Relaxed point defects in YIn7O12 (R3)

Each is one defect in a periodic cell, named by the atoms that it adds and removes. Nearby atoms may have rearranged, and its site needn't be the most stable one. Unless it was free, the lattice is the bulk crystal's, which may come from another functional.

O in place of one Y atom (In21O37Y2, charge -5), loosely relaxed in r2SCAN:
60
Lattice="-8.3096 -4.7975 0 -8.3096 4.7975 0 -2.7699 -1.5992 -9.7671" pbc="T T T"
In -16.663 -0.074 -9.585
In -11.05 0.082 -9.408
In -5.335 -0.148 -9.166
O -11.631 -4.556 -8.934
O -6.477 -1.909 -8.758
O -14.752 0.094 -8.755
O -14.87 -3.299 -8.553
O -9.36 -3.269 -8.634
O -17.229 -1.836 -8.649
O -11.786 -1.766 -8.586
O -9.136 0.21 -8.561
O -12.342 1.464 -8.601
Y -8.34 -1.637 -7.68
Y -13.801 -1.521 -7.726
In -11.173 -3.573 -7.13
O -4.819 -0.683 -7.096
In -5.227 -2.831 -6.96
In -8.432 1.708 -7.018
O -12.959 -2.95 -6.06
O -7.368 -2.994 -6.09
O -9.991 -1.736 -6.075
O -15.486 -1.585 -6.09
O -12.993 -0.104 -6.09
O -7.598 -0.077 -6.052
O -10.24 1.66 -5.984
O -10.171 -4.943 -5.941
In -5.549 -0.022 -5.274
In -8.233 -4.752 -5.218
In -11.044 -0.088 -5.199
O -4.767 -2.142 -5.045
In -11.026 3.156 -4.651
In -13.789 -1.585 -4.568
In -8.32 -1.602 -4.572
O -11.865 -1.474 -3.653
O -14.907 0.024 -3.709
O -3.846 0.031 -3.678
O -6.322 1.485 -3.673
O -9.065 -3.368 -3.615
O -9.371 -0.065 -3.595
O -9.072 3.372 -3.647
O -6.57 -1.243 -3.489
O -11.64 1.338 -3.516
In -5.412 -3.064 -3.098
In -8.279 1.59 -2.813
In -11.021 -3.233 -2.734
In -16.53 0.01 -2.067
In -11.047 -0.038 -2.06
In -5.471 0.037 -2.133
O -7.071 -3.142 -1.42
O -4.662 -1.794 -1.401
O -13.024 0.105 -1.353
O -10.224 -1.778 -1.263
O -7.408 3.027 -1.257
O -1.885 0.121 -1.241
O -7.384 0.265 -1.19
O -9.86 1.56 -1.234
O -4.353 1.569 -1.22
In -8.225 -1.527 -0.489
In -11.089 3.124 -0.382
In -13.724 -1.629 -0.33

O in place of one Y atom (In21O37Y2, charge +2, atomic moments summing to 2.5 μB), loosely relaxed in r2SCAN:
60
Lattice="-8.3096 -4.7975 0 -8.3096 4.7975 0 -2.7699 -1.5992 -9.7671" pbc="T T T"
In -8.259 -4.725 -9.466
In -11.031 -0.008 -9.478
In -5.632 -0.036 -9.538
O -15.033 -3.266 -8.571
O -11.791 -1.864 -8.587
O -6.324 -1.75 -8.577
O -14.582 0.338 -8.576
O -12.112 1.94 -8.559
O -11.865 -5.346 -8.548
O -9.536 -3.317 -8.548
O -17.078 -1.746 -8.491
O -9.203 0.285 -8.539
O -3.096 -1.72 -8.118
Y -13.837 -1.588 -7.743
Y -8.348 -1.585 -7.712
In -11.002 -3.238 -6.894
In -5.564 -3.14 -6.898
In -8.329 1.607 -6.899
O -12.979 -3.094 -6.185
O -7.519 -3.031 -6.093
O -15.453 -1.608 -6.072
O -12.999 -0.152 -6.117
O -7.505 -0.165 -6.08
O -10.205 -4.911 -5.958
O -9.97 -1.584 -6.045
O -4.512 -1.668 -5.921
O -10.163 1.698 -5.894
In -16.566 -0.009 -5.175
In -5.554 0.003 -5.238
In -11.118 -0.029 -5.14
In -2.791 -1.59 -4.612
In -13.841 -1.599 -4.539
In -8.311 -1.589 -4.519
O -3.906 0.01 -3.68
O -6.37 1.444 -3.703
O -9.107 -3.34 -3.616
O -11.915 -1.423 -3.623
O -6.397 -1.416 -3.627
O -14.953 -0.007 -3.637
O -9.437 -0.012 -3.569
O -11.86 1.434 -3.578
O -9.15 3.395 -3.628
In -11.071 -3.213 -2.856
In -5.527 -3.189 -2.823
In -8.309 1.642 -2.827
In -5.536 0.029 -2.183
In -8.316 -4.783 -2.089
In -11.059 0.012 -2.046
O -7.442 0.239 -1.258
O -1.979 0.187 -1.273
O -4.431 1.62 -1.285
O -7.173 -3.215 -1.198
O -4.774 -1.734 -1.237
O -12.986 0.196 -1.177
O -7.498 3.054 -1.211
O -10.222 -1.793 -1.11
O -9.929 1.629 -1.097
In -8.217 -1.533 -0.462
In -13.856 -1.599 -0.409
In -2.834 -1.546 -0.441

O in place of one Y atom (In21O37Y2, charge -2, atomic moments summing to 0.9 μB), loosely relaxed in r2SCAN:
60
Lattice="-8.3096 -4.7975 0 -8.3096 4.7975 0 -2.7699 -1.5992 -9.7671" pbc="T T T"
In -8.312 -4.734 -9.532
In -5.515 -0.009 -9.407
In -11.063 0.055 -9.42
O -11.997 -4.4 -8.589
O -9.442 -3.262 -8.575
O -15.069 -3.199 -8.553
O -6.331 -1.757 -8.568
O -17.437 -1.748 -8.558
O -14.789 0.2 -8.56
O -12.354 1.418 -8.592
O -10.543 3.165 -8.636
O -11.78 -1.712 -8.52
O -9.141 0.254 -8.549
Y -13.812 -1.569 -7.717
Y -8.325 -1.616 -7.668
In -11.083 -3.383 -6.983
In -5.388 -3.105 -6.987
In -8.386 1.621 -6.904
O -13.024 -3.028 -6.067
O -15.504 -1.605 -6.071
O -7.388 -3.015 -6.048
O -9.971 -1.692 -6.049
O -13.039 -0.16 -6.046
O -7.507 -0.147 -6.05
O -10.156 -4.871 -5.913
O -4.512 -1.58 -5.927
O -10.18 1.634 -5.924
In -11.081 -0.073 -5.204
In -16.557 0.03 -5.159
In -5.559 0.023 -5.186
In -11.054 3.193 -4.739
In -13.848 -1.607 -4.532
In -8.303 -1.61 -4.515
O -11.889 1.416 -3.652
O -9.066 -3.343 -3.561
O -11.915 -1.457 -3.638
O -6.394 -1.395 -3.605
O -9.425 -0.058 -3.602
O -14.949 -0.019 -3.619
O -3.891 -0.007 -3.637
O -6.374 1.444 -3.636
O -9.128 3.385 -3.615
In -5.517 -3.175 -2.855
In -11.049 -3.238 -2.799
In -8.341 1.6 -2.8
In -11.094 0.005 -2.121
In -5.53 0 -2.113
In -16.597 0.002 -2.021
O -7.149 -3.15 -1.266
O -4.681 -1.763 -1.262
O -10.3 -1.752 -1.231
O -13.042 0.155 -1.223
O -7.456 0.189 -1.207
O -1.932 0.181 -1.217
O -9.952 1.571 -1.249
O -4.391 1.561 -1.217
O -7.445 3.012 -1.233
In -13.808 -1.653 -0.384
In -8.338 -1.566 -0.335
In -11.062 3.191 -0.345

O in place of one Y atom (In21O37Y2, charge -4, atomic moments summing to 0.9 μB), loosely relaxed in r2SCAN:
60
Lattice="-8.3096 -4.7975 0 -8.3096 4.7975 0 -2.7699 -1.5992 -9.7671" pbc="T T T"
In -16.639 -0.051 -9.543
In -11.047 0.084 -9.422
In -5.391 -0.128 -9.296
O -11.772 -4.488 -8.766
O -6.441 -1.865 -8.741
O -9.391 -3.259 -8.625
O -17.193 -1.822 -8.638
O -11.781 -1.734 -8.57
O -14.732 0.171 -8.643
O -9.131 0.217 -8.571
O -12.317 1.493 -8.643
O -14.883 -3.334 -8.547
Y -13.814 -1.571 -7.738
Y -8.323 -1.617 -7.696
In -11.102 -3.447 -7.052
In -5.307 -3.001 -7.035
O -4.63 -0.796 -7.016
In -8.422 1.699 -7.02
O -12.971 -2.976 -6.061
O -7.39 -3.006 -6.104
O -9.983 -1.72 -6.083
O -15.475 -1.602 -6.078
O -12.992 -0.147 -6.101
O -7.55 -0.102 -6.066
O -10.217 1.653 -5.987
O -10.154 -4.912 -5.937
In -5.543 -0.006 -5.257
O -4.764 -2.123 -5.201
In -11.052 -0.076 -5.215
In -16.533 0.033 -5.215
In -11.022 3.17 -4.71
In -13.799 -1.595 -4.563
In -8.305 -1.606 -4.569
O -11.867 -1.47 -3.664
O -14.899 0.031 -3.696
O -3.862 0.002 -3.684
O -6.326 1.468 -3.667
O -9.078 3.373 -3.65
O -9.058 -3.362 -3.618
O -9.383 -0.06 -3.62
O -11.701 1.367 -3.56
O -6.523 -1.289 -3.504
In -5.427 -3.08 -3.04
In -11.024 -3.241 -2.78
In -8.288 1.591 -2.817
In -16.535 0.008 -2.078
In -11.045 -0.037 -2.096
In -5.49 0.034 -2.116
O -4.673 -1.791 -1.355
O -7.109 -3.153 -1.345
O -10.227 -1.786 -1.266
O -12.998 0.138 -1.327
O -1.894 0.138 -1.259
O -9.884 1.555 -1.252
O -7.408 3.024 -1.27
O -7.41 0.239 -1.198
O -4.353 1.582 -1.239
In -8.256 -1.546 -0.424
In -11.073 3.133 -0.398
In -13.742 -1.611 -0.34

O in place of one In atom (In20O37Y3, charge +1, atomic moments summing to 1.7 μB), loosely relaxed in r2SCAN:
60
Lattice="-8.3096 -4.7975 0 -8.3096 4.7975 0 -2.7699 -1.5992 -9.7671" pbc="T T T"
In -11.069 -0.019 -9.47
In -5.573 -0.016 -9.45
O -8.572 -4.719 -8.956
O -17.37 -1.112 -8.577
O -11.978 -4.551 -8.494
O -9.33 -3.633 -8.533
O -15.08 -3.23 -8.549
O -11.603 -1.868 -8.498
O -6.308 -1.77 -8.523
O -14.371 0.287 -8.538
O -9.189 0.424 -8.523
O -12.315 1.432 -8.526
Y -8.332 -1.57 -7.758
Y -13.753 -1.688 -7.734
Y -2.881 -1.629 -7.684
In -11.145 -3.249 -6.775
In -5.58 -3.203 -6.823
In -8.244 1.532 -6.836
O -7.558 -3.073 -6.153
O -15.5 -1.585 -6.157
O -10.284 -5.022 -6.075
O -13.097 -3.066 -6.058
O -9.947 -1.629 -6.121
O -4.42 -1.613 -6.08
O -7.477 -0.256 -6.1
O -13.011 -0.206 -6.084
O -10.22 1.765 -6.123
In -16.633 -0.038 -5.216
In -11.071 -0.008 -5.217
In -5.566 -0.042 -5.168
In -8.308 -1.672 -4.497
In -13.851 -1.569 -4.486
In -11.102 3.171 -4.459
O -9.211 -3.419 -3.732
O -11.87 -1.473 -3.725
O -6.367 -1.457 -3.681
O -14.996 0.01 -3.68
O -9.419 -0.034 -3.668
O -3.9 0.023 -3.711
O -11.918 1.401 -3.674
O -9.136 3.333 -3.656
O -6.396 1.443 -3.649
In -11.097 -3.21 -2.785
In -8.32 1.573 -2.77
In -13.869 1.583 -2.545
In -8.335 -4.806 -2.15
In -11.087 -0.018 -2.153
In -5.549 -0.004 -2.143
O -7.351 -3.175 -1.357
O -4.679 -1.684 -1.334
O -12.977 0.065 -1.318
O -10.311 -1.767 -1.189
O -7.44 0.148 -1.153
O -1.942 0.169 -1.212
O -9.933 1.562 -1.226
O -4.42 1.564 -1.224
O -7.499 3.07 -1.154
In -8.349 -1.668 -0.403
In -13.8 -1.579 -0.44
In -2.841 -1.598 -0.439

O in place of one In atom (In20O37Y3, charge -1), loosely relaxed in r2SCAN:
60
Lattice="-8.3096 -4.7975 0 -8.3096 4.7975 0 -2.7699 -1.5992 -9.7671" pbc="T T T"
In -8.409 -4.848 -9.525
In -13.845 -4.698 -9.521
In -10.978 -0.05 -9.473
O -6.237 -1.634 -8.711
O -14.861 0.195 -8.711
O -12.145 1.417 -8.678
O -11.942 -4.544 -8.566
O -9.458 -3.245 -8.569
O -14.979 -3.135 -8.597
O -17.495 -1.824 -8.59
O -9.039 0.124 -8.589
O -11.848 -1.757 -8.534
Y -8.079 -1.735 -7.708
Y -2.992 -1.703 -7.705
Y -13.893 -1.398 -7.743
In -11.07 -3.191 -6.982
In -8.32 1.579 -7.031
O -10.248 -4.952 -6.089
O -13.003 -2.901 -6.053
O -15.502 -1.63 -6.071
O -9.924 -1.606 -6.071
O -7.462 -0.168 -6.086
O -10.248 1.724 -6.096
O -7.399 -3.136 -5.98
O -4.349 -1.503 -5.967
O -13.263 0.129 -5.99
O -13.842 1.439 -5.946
In -16.647 -0.063 -5.206
In -11.008 0.008 -5.176
In -5.529 0.042 -5.234
In -8.285 -1.6 -4.51
In -2.778 -1.563 -4.51
In -13.898 -1.645 -4.446
O -9.124 -3.369 -3.676
O -11.906 -1.385 -3.724
O -6.365 -1.4 -3.657
O -3.899 0.059 -3.661
O -11.874 1.423 -3.675
O -6.395 1.394 -3.654
O -9.145 3.35 -3.669
O -15.004 -0.037 -3.635
O -9.423 -0.026 -3.644
In -5.543 -3.187 -2.874
In -11.055 -3.177 -2.825
In -8.334 1.581 -2.78
In -16.632 -0.024 -2.095
In -11.111 0.043 -2.093
In -5.501 -0.005 -2.1
O -7.218 -3.186 -1.277
O -4.713 -1.776 -1.289
O -10.246 -1.73 -1.274
O -13.085 0.143 -1.325
O -1.928 0.179 -1.272
O -9.952 1.578 -1.255
O -4.408 1.671 -1.325
O -7.455 2.993 -1.293
O -7.461 0.148 -1.241
In -13.858 -1.599 -0.356
In -8.309 -1.592 -0.335
In -11.072 3.193 -0.22

O in place of one In atom (In20O37Y3, charge -3), loosely relaxed in r2SCAN:
60
Lattice="-8.3096 -4.7975 0 -8.3096 4.7975 0 -2.7699 -1.5992 -9.7671" pbc="T T T"
In -8.411 -4.819 -9.565
In -11.024 -0.024 -9.486
In -5.553 0.105 -9.448
O -14.778 0.016 -8.997
O -6.308 -1.648 -8.714
O -12.142 1.478 -8.702
O -11.935 -4.55 -8.562
O -9.465 -3.233 -8.607
O -14.997 -3.118 -8.572
O -17.491 -1.767 -8.59
O -11.854 -1.752 -8.556
O -9.107 0.201 -8.58
Y -8.163 -1.676 -7.686
Y -2.995 -1.687 -7.651
Y -13.87 -1.3 -7.627
In -8.313 1.623 -7.02
In -11.076 -3.174 -6.947
O -13.956 0.553 -6.333
O -10.172 -4.912 -6.096
O -10.035 -1.514 -6.084
O -7.509 -0.11 -6.072
O -10.202 1.802 -6.063
O -13.006 -3.044 -6.047
O -7.731 -2.945 -6.039
O -15.501 -1.703 -6.003
O -4.308 -1.459 -5.958
O -12.871 -0.361 -5.878
In -16.489 0.025 -5.283
In -5.555 -0.017 -5.245
In -10.987 0.097 -5.13
In -8.346 -1.606 -4.546
In -2.735 -1.477 -4.53
In -13.815 -1.675 -4.43
O -6.399 -1.386 -3.662
O -9.103 3.395 -3.681
O -9.135 -3.36 -3.61
O -11.864 -1.389 -3.588
O -14.965 -0.03 -3.65
O -9.415 -0.02 -3.602
O -3.885 0.078 -3.609
O -6.374 1.395 -3.632
O -11.842 1.498 -3.632
In -5.541 -3.163 -2.922
In -11.048 -3.16 -2.756
In -8.32 1.611 -2.813
In -16.621 -0.005 -2.125
In -5.515 0.02 -2.101
In -11.13 0.073 -2.027
O -13.148 0.138 -1.389
O -7.231 -3.15 -1.304
O -4.723 -1.751 -1.317
O -9.924 1.632 -1.295
O -4.427 1.668 -1.263
O -7.451 3.022 -1.3
O -10.269 -1.703 -1.204
O -7.466 0.171 -1.238
O -1.918 0.198 -1.23
In -13.865 -1.571 -0.336
In -8.325 -1.573 -0.326
In -2.769 -1.579 -0.231

O in place of one In atom (In20O37Y3, charge -5), loosely relaxed in r2SCAN:
60
Lattice="-8.3096 -4.7975 0 -8.3096 4.7975 0 -2.7699 -1.5992 -9.7671" pbc="T T T"
O -14.38 -0.431 -9.629
In -10.96 -0.055 -9.475
In -16.589 -0.038 -9.431
In -5.548 0.111 -9.4
O -6.186 -1.702 -8.658
O -9.532 -3.161 -8.622
O -17.516 -1.831 -8.568
O -9.026 0.086 -8.568
O -12.148 1.395 -8.619
O -11.935 -4.572 -8.539
O -14.988 -3.12 -8.536
O -11.902 -1.733 -8.549
Y -2.987 -1.7 -7.633
Y -13.966 -1.172 -7.64
O -15.674 0.427 -7.583
Y -7.973 -1.997 -7.51
In -11.098 -3.118 -6.979
In -8.307 1.53 -7.008
O -10.188 -4.871 -6.092
O -12.994 -3.048 -6.048
O -15.49 -1.786 -5.955
O -9.955 -1.571 -6.035
O -7.444 -0.144 -6.043
O -10.218 1.758 -6.049
O -4.289 -1.462 -5.917
O -12.961 -0.242 -5.925
O -7.376 -2.807 -5.602
In -16.448 0.067 -5.486
In -5.52 0.004 -5.174
In -11.087 0.04 -5.127
In -13.773 -1.598 -4.498
In -2.698 -1.479 -4.503
In -8.361 -1.519 -4.386
O -14.996 0 -3.709
O -9.061 3.445 -3.74
O -9.444 0.068 -3.607
O -11.864 1.536 -3.559
O -6.278 1.457 -3.586
O -9.16 -3.297 -3.537
O -11.866 -1.352 -3.537
O -6.351 -1.3 -3.517
O -3.844 0.069 -3.546
In -5.582 -3.165 -2.889
In -8.246 1.668 -2.871
In -11.051 -3.111 -2.718
In -8.287 -4.78 -2.166
In -5.478 0.023 -2.01
In -11.156 0.216 -1.835
O -13.283 0.08 -1.459
O -9.746 1.781 -1.42
O -7.464 0.173 -1.253
O -7.416 3.052 -1.28
O -7.203 -3.155 -1.245
O -10.274 -1.655 -1.166
O -4.701 -1.732 -1.166
O -1.871 0.214 -1.197
O -4.38 1.657 -1.202
In -13.859 -1.583 -0.301
In -8.312 -1.578 -0.317
In -10.991 3.197 -0.267

O in place of one In atom (In20O37Y3, charge +2, atomic moments summing to 0.8 μB), loosely relaxed in r2SCAN:
60
Lattice="-8.3096 -4.7975 0 -8.3096 4.7975 0 -2.7699 -1.5992 -9.7671" pbc="T T T"
In -11.069 -0.021 -9.446
In -5.57 -0.002 -9.427
O -8.547 -4.749 -9.019
O -17.308 -1.144 -8.57
O -14.539 0.27 -8.563
O -11.952 -4.561 -8.508
O -9.258 -3.661 -8.547
O -15.076 -3.22 -8.549
O -11.607 -1.876 -8.496
O -6.316 -1.772 -8.536
O -9.193 0.426 -8.501
O -12.327 1.421 -8.501
Y -13.76 -1.662 -7.736
Y -8.336 -1.576 -7.737
Y -2.854 -1.64 -7.691
In -11.153 -3.257 -6.795
In -5.578 -3.193 -6.844
In -8.241 1.535 -6.817
O -10.295 -5.016 -6.061
O -13.098 -3.066 -6.058
O -7.543 -3.058 -6.125
O -15.501 -1.587 -6.142
O -9.962 -1.638 -6.111
O -4.415 -1.604 -6.083
O -7.48 -0.258 -6.093
O -13.024 -0.201 -6.094
O -10.223 1.764 -6.115
In -16.643 -0.029 -5.224
In -11.081 -0.011 -5.231
In -5.565 -0.045 -5.179
In -8.322 -1.66 -4.497
In -13.869 -1.583 -4.509
In -11.092 3.162 -4.477
O -9.211 -3.408 -3.713
O -11.902 -1.46 -3.688
O -6.37 -1.44 -3.669
O -15.002 -0.001 -3.688
O -9.425 -0.02 -3.666
O -3.911 -0.013 -3.65
O -11.926 1.398 -3.682
O -6.4 1.434 -3.651
O -9.142 3.343 -3.649
In -11.098 -3.207 -2.767
In -8.323 1.593 -2.767
In -13.889 1.574 -2.676
In -11.055 0 -2.159
In -8.335 -4.797 -2.149
In -5.583 0.025 -2.143
O -7.305 -3.164 -1.376
O -4.592 -1.706 -1.418
O -12.997 0.067 -1.355
O -10.318 -1.761 -1.187
O -1.936 0.187 -1.196
O -9.933 1.564 -1.203
O -4.436 1.561 -1.209
O -7.442 0.146 -1.145
O -7.501 3.075 -1.146
In -8.347 -1.676 -0.405
In -13.817 -1.593 -0.4
In -2.762 -1.582 -0.38

O in place of one In atom (In20O37Y3, charge -2, atomic moments summing to 0.9 μB), loosely relaxed in r2SCAN:
60
Lattice="-8.3096 -4.7975 0 -8.3096 4.7975 0 -2.7699 -1.5992 -9.7671" pbc="T T T"
In -8.411 -4.833 -9.544
In -10.987 -0.049 -9.476
In -5.548 0.085 -9.494
O -6.263 -1.649 -8.7
O -14.849 0.161 -8.74
O -12.152 1.416 -8.673
O -11.943 -4.549 -8.574
O -9.47 -3.234 -8.603
O -14.987 -3.139 -8.596
O -17.497 -1.8 -8.597
O -11.857 -1.771 -8.569
O -9.068 0.162 -8.585
Y -8.113 -1.724 -7.678
Y -3.008 -1.698 -7.685
Y -13.879 -1.416 -7.746
In -11.072 -3.189 -6.979
In -8.323 1.62 -7.027
O -10.229 -4.934 -6.102
O -13.011 -2.941 -6.062
O -15.483 -1.598 -6.08
O -10.011 -1.554 -6.097
O -7.493 -0.11 -6.083
O -10.233 1.766 -6.084
O -7.654 -3.002 -5.988
O -4.327 -1.429 -5.982
O -13.005 -0.13 -5.987
O -13.64 1.141 -5.92
In -8.304 -4.794 -5.242
In -10.976 0.035 -5.154
In -5.554 0.027 -5.242
In -13.863 -1.657 -4.455
In -8.315 -1.621 -4.533
In -2.772 -1.522 -4.53
O -11.898 -1.393 -3.659
O -6.376 -1.396 -3.659
O -14.986 -0.038 -3.656
O -11.844 1.446 -3.66
O -6.392 1.401 -3.65
O -9.131 3.366 -3.687
O -9.146 -3.369 -3.614
O -9.411 -0.036 -3.623
O -3.905 0.063 -3.632
In -5.534 -3.186 -2.92
In -11.068 -3.178 -2.79
In -8.335 1.594 -2.796
In -16.637 -0.016 -2.115
In -11.116 0.042 -2.078
In -5.509 -0.011 -2.101
O -7.217 -3.183 -1.298
O -4.709 -1.783 -1.299
O -13.098 0.143 -1.335
O -9.949 1.586 -1.259
O -4.427 1.66 -1.296
O -7.464 3.004 -1.3
O -10.264 -1.727 -1.239
O -7.466 0.155 -1.25
O -1.928 0.172 -1.244
In -13.869 -1.593 -0.353
In -8.314 -1.597 -0.35
In -11.078 3.195 -0.213

O in place of one In atom (In20O37Y3, charge -4, atomic moments summing to 0.9 μB), loosely relaxed in r2SCAN:
60
Lattice="-8.3096 -4.7975 0 -8.3096 4.7975 0 -2.7699 -1.5992 -9.7671" pbc="T T T"
O -14.448 -0.355 -9.505
In -10.964 -0.052 -9.467
In -16.628 -0.028 -9.456
In -13.846 -4.66 -9.406
O -6.179 -1.663 -8.67
O -9.506 -3.188 -8.611
O -17.494 -1.8 -8.563
O -9.032 0.109 -8.556
O -12.144 1.406 -8.632
O -11.921 -4.563 -8.538
O -14.985 -3.113 -8.52
O -11.878 -1.741 -8.541
O -15.482 0.532 -7.669
Y -8.012 -1.874 -7.597
Y -2.993 -1.7 -7.63
Y -13.893 -1.216 -7.59
In -11.081 -3.141 -6.964
In -8.303 1.566 -6.994
O -10.183 -4.894 -6.089
O -12.996 -3.034 -6.055
O -9.959 -1.563 -6.052
O -7.453 -0.147 -6.051
O -15.5 -1.724 -5.961
O -10.213 1.764 -6.046
O -4.295 -1.46 -5.922
O -12.959 -0.239 -5.887
O -7.478 -2.903 -5.77
In -16.519 0.025 -5.334
In -5.52 0.013 -5.193
In -11.075 0.038 -5.132
In -13.773 -1.593 -4.468
In -8.354 -1.552 -4.455
In -2.724 -1.5 -4.499
O -14.997 0.004 -3.67
O -9.088 3.422 -3.694
O -9.141 -3.324 -3.568
O -6.372 -1.337 -3.577
O -9.431 0.035 -3.615
O -3.855 0.069 -3.558
O -6.304 1.45 -3.602
O -11.86 1.52 -3.558
O -11.856 -1.367 -3.531
In -5.566 -3.158 -2.873
In -8.27 1.636 -2.843
In -11.04 -3.13 -2.722
In -16.591 0.009 -2.127
In -5.484 0.028 -2.043
In -11.154 0.17 -1.887
O -13.243 0.09 -1.432
O -9.797 1.716 -1.371
O -7.424 3.033 -1.27
O -7.2 -3.153 -1.248
O -10.263 -1.661 -1.168
O -4.71 -1.727 -1.191
O -7.453 0.17 -1.243
O -1.87 0.217 -1.207
O -4.385 1.66 -1.209
In -13.853 -1.584 -0.295
In -8.304 -1.576 -0.314
In -11.003 3.224 -0.252

Y in place of one O atom (In21O35Y4, charge +1), loosely relaxed in r2SCAN:
60
Lattice="-8.3096 -4.7975 0 -8.3096 4.7975 0 -2.7699 -1.5992 -9.7671" pbc="T T T"
In -8.318 -4.796 -9.489
In -5.568 -0.076 -9.495
In -10.956 -0.054 -9.373
In -13.707 1.169 -9.417
O -11.971 -4.547 -8.612
O -14.965 -3.277 -8.597
O -9.479 -3.235 -8.649
O -17.338 -1.823 -8.649
O -11.895 -1.769 -8.599
O -9.032 0.157 -8.637
O -6.133 -1.841 -8.427
O -15.001 0.181 -8.077
O -12.067 1.264 -8.083
Y -11.067 3.189 -7.978
Y -8.222 -1.68 -7.726
Y -13.871 -1.659 -7.607
In -11.073 -3.188 -7.035
In -8.277 1.542 -7.021
In -13.786 1.633 -6.567
O -10.117 -4.963 -6.333
O -9.958 -1.621 -6.167
O -4.411 -1.416 -6.234
O -10.203 1.727 -6.196
O -7.447 -0.192 -6.121
O -12.951 -3.032 -6.008
O -7.453 -3.014 -5.966
O -15.51 -1.738 -5.952
O -13.049 -0.201 -5.919
In -16.573 -0.039 -5.277
In -11.043 -0.016 -5.248
In -5.567 0.044 -5.201
In -2.722 -1.53 -5.014
In -8.308 -1.629 -4.555
In -13.814 -1.616 -4.436
O -9.413 -0.05 -3.818
O -11.963 1.69 -3.817
O -9.14 -3.415 -3.727
O -6.351 -1.398 -3.687
O -9.292 3.369 -3.66
O -11.888 -1.314 -3.602
O -3.777 -0.055 -3.645
O -15.015 -0.038 -3.645
O -6.372 1.425 -3.608
In -11.058 -3.097 -2.85
In -8.363 1.536 -2.861
In -5.59 -3.213 -2.835
Y -2.813 -1.603 -2.253
In -8.284 -4.755 -2.14
In -5.653 0.032 -2.082
In -10.912 0.086 -2.024
O -10.277 -1.8 -1.255
O -4.827 -1.732 -1.291
O -13.024 0.22 -1.281
O -1.908 0.221 -1.302
O -4.42 1.574 -1.285
O -7.2 -3.203 -1.245
O -7.583 0.187 -1.237
O -7.604 3.017 -1.186
In -13.811 -1.588 -0.42
In -8.355 -1.618 -0.379

Y in place of one O atom (In21O35Y4, charge +3), loosely relaxed in r2SCAN:
60
Lattice="-8.3096 -4.7975 0 -8.3096 4.7975 0 -2.7699 -1.5992 -9.7671" pbc="T T T"
In -11.138 0.008 -9.558
In -8.358 -4.736 -9.531
In -5.504 -0.053 -9.518
In -8.387 1.57 -9.486
O -11.873 -4.62 -8.708
O -9.455 -3.175 -8.668
O -11.796 -1.815 -8.745
O -6.381 -1.774 -8.675
O -14.74 0.235 -8.697
O -12.275 1.608 -8.743
O -14.973 -3.461 -8.399
O -17.251 -1.593 -8.342
O -9.472 0.271 -8.332
Y -13.812 -1.65 -8.245
Y -8.356 -1.492 -7.72
Y -11.074 3.154 -7.735
In -11.078 -3.23 -7.118
In -5.589 -3.176 -7.137
O -12.925 -0.175 -6.48
O -13.101 -3.108 -6.382
In -8.136 1.958 -6.443
O -10.369 -4.926 -6.062
O -7.473 -3.06 -6.103
O -10.037 -1.673 -6.071
O -4.458 -1.657 -6.14
O -7.558 -0.089 -6.006
O -10.222 1.864 -6.013
In -11.021 0.059 -5.41
In -8.395 -4.83 -5.32
In -5.545 -0.043 -5.336
Y -13.774 -1.538 -5.098
In -8.335 -1.625 -4.577
In -2.839 -1.593 -4.524
O -11.976 1.342 -3.758
O -9.087 -3.408 -3.708
O -6.401 -1.363 -3.724
O -9.527 -0.056 -3.737
O -3.982 0.04 -3.712
O -6.38 1.627 -3.684
O -12.094 -1.513 -3.643
O -14.865 -0.126 -3.645
O -9.172 3.375 -3.63
In -11.033 -3.23 -2.906
In -5.595 -3.134 -2.927
In -8.402 1.532 -2.903
In -13.885 -1.623 -2.366
In -11.093 0.003 -2.21
In -5.57 -0.047 -2.153
In -8.379 -4.784 -2.132
O -4.731 -1.834 -1.37
O -7.519 0.209 -1.364
O -2.035 0.189 -1.353
O -7.163 -3.223 -1.343
O -10.32 -1.778 -1.298
O -9.986 1.583 -1.318
O -13.015 -0.038 -1.169
O -4.618 1.653 -1.199
O -7.373 3.129 -1.19
In -8.301 -1.614 -0.489
In -2.814 -1.59 -0.464

Y in place of one O atom (In21O35Y4, charge +5), loosely relaxed in r2SCAN:
60
Lattice="-8.3096 -4.7975 0 -8.3096 4.7975 0 -2.7699 -1.5992 -9.7671" pbc="T T T"
In -8.327 -4.801 -9.464
In -5.568 0.09 -9.466
In -10.894 0.059 -8.887
O -14.944 -3.04 -8.808
O -17.469 -1.783 -8.689
O -8.897 0.131 -8.675
O -12.034 -4.486 -8.463
O -14.75 0.299 -8.507
O -12.294 1.502 -8.468
O -9.503 -3.384 -8.394
O -11.818 -1.71 -8.447
O -6.247 -1.626 -8.381
Y -13.831 -1.539 -7.665
Y -2.807 -1.502 -7.687
Y -8.315 -1.728 -7.626
In -8.206 1.638 -7.45
In -11.127 -3.213 -6.809
In -5.553 -3.181 -6.821
O -10.132 1.642 -6.148
O -13.116 -3.031 -6.002
O -15.661 -1.691 -6.023
O -9.966 -1.59 -6.005
O -4.39 -1.649 -5.979
O -13.114 -0.164 -5.978
O -7.547 0.009 -6.003
O -10.303 -5.003 -5.949
O -7.463 -2.995 -5.938
In -8.351 -4.748 -5.173
In -5.545 -0.055 -5.211
In -11.166 -0.032 -5.226
In -8.417 1.606 -4.851
In -13.877 -1.616 -4.458
In -8.371 -1.66 -4.401
In -2.867 -1.565 -4.419
O -11.909 -1.513 -3.711
O -9.172 -3.443 -3.604
O -6.418 -1.37 -3.607
O -15.053 -0.066 -3.586
O -4.013 0.007 -3.622
O -9.415 0.082 -3.582
O -11.878 1.383 -3.596
O -9.203 3.164 -3.567
O -6.648 1.509 -3.54
In -11.105 -3.28 -2.793
In -5.594 -3.184 -2.816
In -11.268 -0.206 -2.2
Y -8.344 1.513 -2.139
In -8.324 -4.738 -2.016
In -5.54 -0.053 -2.032
O -10.199 -1.718 -1.266
O -13.084 0.203 -1.308
O -4.425 1.618 -1.301
O -7.189 -3.142 -1.223
O -4.673 -1.781 -1.185
O -1.969 0.157 -1.175
O -7.359 0.153 -0.875
O -7.686 3.112 -0.904
In -13.891 -1.578 -0.563
In -8.301 -1.624 -0.199
In -2.901 -1.403 -0.116
